Relaxed structures: P21/c MoO2(10-1) on I4/mcm Hf2Ge(112)

2 cells of MoO2(10-1) on 1 of Hf2Ge(112), with [101] along [11-1]; the film is strained by −4.1% and −4.4% in the plane and +5.2% along its normal. The learned potential PET-MAD placed the film on the substrate, for up to three pairs of terminations. DFT then relaxed up to 6 Å on each side of the interface, with the rest of the substrate held and the rest of the film rigid, and the same atoms of each slab alone.

The interface (12 Ge, 24 Hf, 20 Mo and 40 O atoms), relaxed in r2SCAN+rVV10:
96
Lattice="5.3415 0 0 0 9.2995 0 0 0 40.32" pbc="T T F"
Hf 3.029 6.974 7.209
Ge 1.741 0.001 7.538
Ge 1.739 4.645 7.545
Hf 4.384 0.745 7.779
Hf 4.385 3.894 7.78
Hf 0.289 6.976 8.521
Hf 1.881 2.324 9.082
Ge 0.514 0.02 9.992
Ge 0.513 4.629 9.992
Hf 3.159 5.528 9.98
Hf 3.16 8.42 9.978
Hf 4.403 2.325 10.627
Hf 0.593 6.976 11.6
Ge 4.529 0 12.265
Hf 1.858 0.882 12.265
Hf 1.858 3.767 12.265
Ge 4.529 4.65 12.265
Hf 3.114 6.975 12.975
Hf 4.65 2.325 13.844
Ge 3.235 0 14.554
Ge 3.235 4.65 14.554
Hf 0.564 5.532 14.554
Hf 0.564 8.417 14.554
Hf 1.819 2.337 15.286
Hf 3.307 6.961 16.148
Hf 4.65 3.804 16.726
Ge 1.906 0.064 16.822
Hf 4.596 0.889 16.817
Ge 1.919 4.558 16.994
Hf 0.524 6.971 17.396
Hf 1.935 2.267 18.723
Hf 3.252 8.459 19.005
Ge 0.526 9.152 19.177
Hf 3.265 5.35 19.284
Ge 0.611 5.571 19.671
O 3.23 3.2 20.157
O 0.616 2.774 20.367
O 3.286 7.061 20.553
Hf 4.4 1.52 21.029
O 0.677 6.914 21.023
Mo 1.806 8.475 21.43
Mo 4.72 4.14 21.477
Mo 1.767 4.042 21.552
Mo 4.725 8.219 21.563
O 3.252 0.351 22.38
O 0.522 0.467 22.353
O 3.214 5.054 22.521
O 0.594 5.002 22.782
O 4.553 2.537 22.982
O 1.932 2.681 22.952
O 1.926 7.488 23.187
O 4.582 7.309 23.307
Mo 3.098 1.549 24.072
Mo 0.712 1.6 24.125
Mo 3.12 6.218 24.115
Mo 0.723 6.283 24.221
O 4.579 0.511 25.028
O 4.571 5.192 25.113
O 1.922 0.427 25.187
O 1.946 5.103 25.239
O 3.26 2.774 25.548
O 0.639 2.848 25.65
O 3.264 7.387 25.649
O 0.641 7.494 25.77
Mo 4.501 3.935 26.598
Mo 4.501 8.585 26.598
Mo 2.087 3.872 26.722
Mo 2.087 8.522 26.722
O 0.608 0.282 27.651
O 0.608 4.932 27.651
O 3.318 0.355 27.775
O 3.318 5.005 27.775
O 4.632 2.695 28.126
O 4.632 7.345 28.126
O 2.005 2.619 28.267
O 2.005 7.268 28.267
Mo 0.534 1.53 29.129
Mo 0.534 6.18 29.129
Mo 3.453 1.583 29.229
Mo 3.453 6.233 29.229
O 1.972 0.49 30.219
O 1.972 5.14 30.219
O 4.689 0.415 30.296
O 4.689 5.065 30.296
O 0.671 2.674 30.796
O 0.671 7.324 30.796
O 3.352 2.727 30.914
O 3.352 7.377 30.914
Mo 1.945 3.93 31.636
Mo 1.945 8.579 31.636
Mo 4.769 3.891 31.73
Mo 4.769 8.541 31.73
O 3.336 4.416 32.865
O 3.336 9.066 32.865
O 0.72 4.082 33.095
O 0.72 8.732 33.095

The strained slab of P21/c MoO2(10-1) alone (20 Mo and 40 O atoms), relaxed in r2SCAN+rVV10:
60
Lattice="5.3415 0 0 0 9.2995 0 0 0 25.92" pbc="T T F"
O 0.489 3.541 6.69
O 3.221 3.556 6.687
O 0.489 8.19 6.69
O 3.221 8.206 6.687
Mo 4.529 3.929 8.048
Mo 1.853 3.966 7.961
Mo 1.853 8.616 7.961
Mo 4.529 8.579 8.048
O 0.524 0.608 8.644
O 3.188 0.623 8.592
O 0.524 5.258 8.644
O 3.188 5.273 8.591
O 1.853 2.861 9.427
O 1.853 7.51 9.427
O 4.535 2.725 9.481
O 4.535 7.375 9.481
Mo 3.057 1.579 10.405
Mo 3.057 6.229 10.405
Mo 0.662 1.613 10.471
Mo 0.662 6.263 10.471
O 4.524 0.498 11.306
O 4.524 5.148 11.306
O 1.876 0.4 11.445
O 1.876 5.05 11.445
O 3.211 2.733 11.901
O 3.211 7.383 11.901
O 0.588 2.825 12
O 0.588 7.475 12
Mo 4.446 3.926 12.892
Mo 4.446 8.576 12.892
Mo 2.032 3.863 13.016
Mo 2.032 8.512 13.016
O 0.553 0.273 13.945
O 0.553 4.923 13.945
O 3.263 0.346 14.069
O 3.263 4.996 14.069
O 4.578 2.686 14.42
O 4.578 7.336 14.42
O 1.95 2.609 14.561
O 1.95 7.259 14.561
Mo 0.479 1.521 15.423
Mo 0.479 6.171 15.423
Mo 3.398 1.574 15.524
Mo 3.398 6.224 15.524
O 1.918 0.481 16.513
O 1.918 5.13 16.513
O 4.635 0.406 16.59
O 4.635 5.056 16.59
O 0.617 2.664 17.09
O 0.617 7.314 17.09
O 3.298 2.718 17.208
O 3.298 7.368 17.208
Mo 1.891 3.92 17.93
Mo 1.891 8.57 17.93
Mo 4.714 3.882 18.024
Mo 4.714 8.532 18.024
O 3.281 4.407 19.159
O 3.281 9.056 19.159
O 0.666 4.073 19.389
O 0.666 8.723 19.389

The interface (12 Ge, 24 Hf, 20 Mo and 40 O atoms), relaxed in r2SCAN+rVV10:
96
Lattice="5.3415 0 0 0 9.2995 0 0 0 40.32" pbc="T T F"
Ge 1.683 4.661 7.279
Ge 1.678 9.289 7.273
Hf 4.333 0.827 7.472
Hf 4.338 3.811 7.475
Hf 0.459 6.978 8.114
Hf 1.876 2.325 8.782
Ge 0.504 0.018 9.624
Ge 0.504 4.631 9.623
Hf 3.154 5.522 9.649
Hf 3.156 8.423 9.644
Hf 4.398 2.326 10.304
Hf 0.606 6.976 11.194
Ge 4.523 0.005 11.923
Hf 1.847 0.883 11.935
Hf 1.85 3.762 11.93
Ge 4.525 4.645 11.924
Hf 3.114 6.975 12.624
Hf 4.65 2.325 13.493
Ge 3.235 0 14.203
Ge 3.235 4.65 14.203
Hf 0.564 5.532 14.203
Hf 0.564 8.417 14.203
Hf 1.819 2.315 14.915
Hf 3.344 6.979 15.804
Ge 1.976 0.016 16.546
Hf 4.617 0.862 16.507
Hf 4.585 3.754 16.479
Ge 1.903 4.652 16.469
Hf 0.544 6.998 17.207
Hf 2.066 2.397 18.023
Ge 0.693 0.096 18.756
Ge 0.458 4.671 18.766
Hf 3.178 5.285 18.784
Hf 3.384 8.465 19.008
Hf 4.579 2.235 19.527
O 2.878 3.286 20.069
Hf 0.736 6.782 20.358
O 2.365 7.911 20.78
O 4.814 8.208 20.827
O 0.114 3.07 21.081
Mo 1.564 4.43 21.375
Mo 1.097 0.17 21.464
Mo 3.976 4.523 21.528
Mo 3.488 0.069 21.756
O 0.019 5.823 22.174
O 2.303 1.432 22.407
O 2.638 5.711 22.51
O 5.024 1.081 22.611
O 1.13 8.2 23.024
O 3.798 3.416 23.189
O 3.789 8.036 23.186
O 1.166 3.677 23.252
Mo 5.29 6.965 24.016
Mo 5.277 2.345 24.058
Mo 2.347 6.958 24.061
Mo 2.337 2.425 24.181
O 3.797 1.291 25.024
O 3.834 5.901 24.988
O 1.106 5.809 25.127
O 1.115 1.2 25.17
O 5.139 8.148 25.537
O 5.11 3.479 25.606
O 2.413 8.232 25.643
O 2.403 3.582 25.733
Mo 3.889 0.039 26.545
Mo 3.889 4.689 26.545
Mo 0.962 4.625 26.67
Mo 0.962 9.275 26.67
O 2.44 1.036 27.599
O 2.44 5.685 27.599
O 5.072 1.109 27.723
O 5.072 5.759 27.723
O 3.757 3.449 28.073
O 3.757 8.098 28.073
O 1.043 3.372 28.214
O 1.043 8.022 28.214
Mo 2.514 2.284 29.076
Mo 2.514 6.934 29.076
Mo 4.937 2.337 29.177
Mo 4.937 6.987 29.177
O 1.076 1.243 30.166
O 3.7 1.168 30.243
O 3.7 5.818 30.243
O 1.076 5.893 30.166
O 2.377 3.427 30.743
O 2.377 8.077 30.743
O 5.037 3.481 30.861
O 5.037 8.13 30.861
Mo 1.103 0.033 31.583
Mo 1.103 4.683 31.583
Mo 3.621 4.644 31.678
Mo 3.621 9.294 31.678
O 5.054 0.52 32.812
O 5.054 5.169 32.812
O 2.328 0.186 33.042
O 2.328 4.836 33.042

The interface (12 Ge, 24 Hf, 20 Mo and 40 O atoms), relaxed in r2SCAN+rVV10:
96
Lattice="5.3415 0 0 0 9.2995 0 0 0 40.32" pbc="T T F"
Hf 1.75 2.329 6.809
Hf 3.15 6.972 7.684
Ge 1.734 4.705 7.972
Ge 1.735 9.243 7.965
Hf 4.386 0.867 8.257
Hf 4.386 3.781 8.252
Hf 0.353 6.977 9.014
Hf 1.9 2.326 9.711
Hf 3.15 8.419 10.449
Ge 0.494 0.019 10.489
Ge 0.493 4.631 10.486
Hf 3.148 5.529 10.451
Hf 4.401 2.326 11.191
Hf 0.594 6.975 12.092
Ge 4.529 0 12.762
Hf 1.858 0.882 12.762
Hf 1.858 3.767 12.762
Ge 4.529 4.65 12.762
Hf 3.114 6.975 13.472
Hf 4.65 2.325 14.341
Ge 3.206 9.295 15.048
Ge 3.205 4.644 15.062
Hf 0.549 5.49 15.111
Hf 0.54 8.413 15.064
Hf 1.813 2.335 15.796
Hf 3.289 6.959 16.679
Hf 4.619 3.778 17.244
Ge 1.893 0.06 17.323
Hf 4.596 0.855 17.28
Ge 1.887 4.563 17.523
Hf 0.513 6.974 17.94
Hf 1.902 2.294 19.201
Hf 3.202 8.483 19.498
Ge 0.455 9.259 19.719
Hf 3.154 5.432 19.834
Ge 0.493 5.547 20.269
O 3.177 3.352 20.507
O 0.554 2.703 20.716
O 3.196 7.096 21.05
O 0.482 6.984 21.47
Mo 4.682 3.73 21.981
Mo 1.677 3.818 21.967
Mo 1.737 8.421 21.954
Mo 4.621 8.381 22.081
O 3.179 4.845 22.892
O 3.18 0.177 22.978
O 0.534 0.279 23.042
O 0.511 4.805 23.174
O 1.906 2.537 23.392
O 4.55 2.479 23.526
O 1.887 7.285 23.559
O 4.528 7.161 23.684
Mo 3.097 1.419 24.485
Mo 3.084 6.05 24.492
Mo 0.673 1.472 24.571
Mo 0.672 6.13 24.613
O 4.548 0.406 25.504
O 4.53 5.055 25.522
O 1.908 0.322 25.626
O 1.905 4.961 25.65
O 3.232 2.641 25.996
O 3.222 7.259 26.038
O 0.601 2.731 26.105
O 0.608 7.363 26.153
Mo 4.467 3.798 27.017
Mo 4.467 8.448 27.017
Mo 2.052 3.735 27.141
Mo 2.053 8.384 27.141
O 0.574 0.145 28.07
O 0.574 4.795 28.07
O 3.284 0.218 28.194
O 3.284 4.868 28.194
O 4.598 2.558 28.545
O 4.598 7.208 28.545
O 1.971 2.481 28.686
O 1.971 7.131 28.686
Mo 0.5 1.393 29.548
Mo 0.5 6.043 29.548
Mo 3.419 1.446 29.649
Mo 3.419 6.096 29.649
O 1.938 0.353 30.638
O 1.938 5.002 30.638
O 4.655 0.278 30.715
O 4.655 4.928 30.715
O 0.637 2.536 31.215
O 0.637 7.186 31.215
O 3.318 2.59 31.333
O 3.318 7.24 31.333
Mo 1.911 3.792 32.055
Mo 4.734 3.754 32.15
Mo 1.911 8.442 32.055
Mo 4.734 8.404 32.15
O 3.302 4.279 33.284
O 3.302 8.928 33.284
O 0.686 3.945 33.514
O 0.686 8.595 33.514
